Relaxed structures: P63/mmc NbSe2(0001) on P63/mmc Be(0001)

3 cells of NbSe2(0001) on 7 of Be(0001), with [1-100] along [5-4-10]; the film is strained by −0.4% and −0.4% in the plane and +0.2% along its normal. The learned potential PET-MAD placed the film on the substrate, for up to three pairs of terminations. DFT then relaxed up to 6 Å on each side of the interface, with the rest of the substrate held and the rest of the film rigid, and the same atoms of each slab alone.

The interface (42 Be, 6 Nb and 12 Se atoms), relaxed in r2SCAN+rVV10:
60
Lattice="-1.1307 5.8753 0 -4.5228 -3.9169 0 0 0 34.56" pbc="T T F"
Be -4.524 -2.61 6.82
Be -3.393 -0.652 6.82
Be -1.132 -0.652 6.82
Be -4.524 1.306 6.82
Be -2.262 1.306 6.82
Be -3.393 3.265 6.82
Be -1.132 3.265 6.82
Be -4.523 -1.302 8.65
Be -2.261 -1.302 8.65
Be -3.392 0.656 8.65
Be -1.131 0.656 8.65
Be -4.523 2.614 8.65
Be -2.261 2.614 8.65
Be -1.131 4.573 8.65
Be -4.52 -2.61 10.436
Be -3.389 -0.651 10.436
Be -1.128 -0.651 10.436
Be -4.52 1.307 10.436
Be -2.259 1.307 10.436
Be -3.389 3.266 10.436
Be -1.128 3.266 10.436
Be -4.518 -1.304 12.219
Be -3.391 0.656 12.22
Be -1.127 0.656 12.222
Be -4.523 2.612 12.218
Be -2.259 -1.305 12.252
Be -2.26 2.614 12.253
Be -1.131 4.573 12.252
Be -4.518 -2.606 13.966
Be -3.378 -0.66 14.023
Be -1.123 -0.641 14.049
Be -4.533 1.307 14.022
Be -2.251 1.325 14.027
Be -3.396 3.263 14.045
Be -1.118 3.261 14.047
Be -4.505 -1.331 15.746
Be -3.39 0.653 15.726
Be -1.103 0.678 15.756
Be -4.549 2.618 15.75
Be -2.285 -1.306 15.974
Be -2.248 2.594 15.961
Be -1.112 4.59 15.972
Se -2.949 -1.328 18.268
Se -5.284 1.237 18.27
Se -1.889 1.972 18.261
Nb -4.853 -0.704 19.922
Nb -1.486 0.008 19.926
Nb -3.782 2.573 19.923
Se -2.982 -1.332 21.591
Se -5.265 1.266 21.59
Se -1.877 1.945 21.592
Se -4.505 -2.633 24.603
Se -3.374 0.631 24.603
Se -2.243 3.895 24.603
Nb -4.879 -0.676 26.256
Nb -1.487 -0.023 26.256
Nb -3.749 2.588 26.256
Se -4.5 -2.632 27.928
Se -3.37 0.632 27.928
Se -2.239 3.896 27.928

The slab of P63/mmc Be(0001) alone (42 Be atoms), relaxed in r2SCAN+rVV10:
42
Lattice="-1.1307 5.8753 0 -4.5228 -3.9169 0 0 0 22.4" pbc="T T F"
Be -4.524 -2.61 6.698
Be -3.393 -0.652 6.698
Be -1.132 -0.652 6.698
Be -4.524 1.306 6.698
Be -2.262 1.306 6.698
Be -3.393 3.265 6.698
Be -1.132 3.265 6.698
Be -4.523 -1.302 8.528
Be -2.261 -1.302 8.528
Be -3.392 0.656 8.528
Be -1.131 0.656 8.528
Be -4.523 2.614 8.528
Be -2.261 2.614 8.528
Be -1.131 4.573 8.528
Be -4.52 -2.61 10.313
Be -3.389 -0.651 10.313
Be -1.128 -0.651 10.313
Be -4.52 1.307 10.313
Be -2.259 1.307 10.313
Be -3.389 3.266 10.313
Be -1.128 3.266 10.313
Be -4.522 -1.303 12.119
Be -2.261 -1.304 12.119
Be -3.391 0.655 12.119
Be -1.13 0.655 12.119
Be -4.522 2.613 12.119
Be -2.261 2.613 12.119
Be -1.13 4.572 12.119
Be -4.519 -2.609 13.925
Be -3.389 -0.651 13.925
Be -1.127 -0.651 13.925
Be -4.519 1.308 13.925
Be -2.258 1.308 13.925
Be -3.389 3.266 13.925
Be -1.127 3.266 13.925
Be -4.515 -1.302 15.764
Be -2.254 -1.302 15.764
Be -3.385 0.657 15.764
Be -1.123 0.657 15.764
Be -4.515 2.615 15.764
Be -2.254 2.615 15.764
Be -1.123 4.574 15.764

The strained slab of P63/mmc NbSe2(0001) alone (6 Nb and 12 Se atoms), relaxed in r2SCAN+rVV10:
18
Lattice="-1.1307 5.8753 0 -4.5228 -3.9169 0 0 0 23.04" pbc="T T F"
Se -2.989 -1.332 6.728
Se -5.252 1.28 6.728
Se -1.859 1.932 6.728
Nb -4.869 -0.678 8.398
Nb -1.479 -0.023 8.4
Nb -3.742 2.586 8.4
Se -5.25 1.282 10.05
Se -1.857 1.937 10.049
Se -2.988 -1.329 10.05
Se -4.487 -2.634 12.987
Se -3.357 0.63 12.987
Se -2.226 3.894 12.987
Nb -4.862 -0.677 14.64
Nb -1.47 -0.024 14.64
Nb -3.732 2.587 14.64
Se -4.484 -2.632 16.312
Se -3.353 0.632 16.312
Se -2.222 3.896 16.312
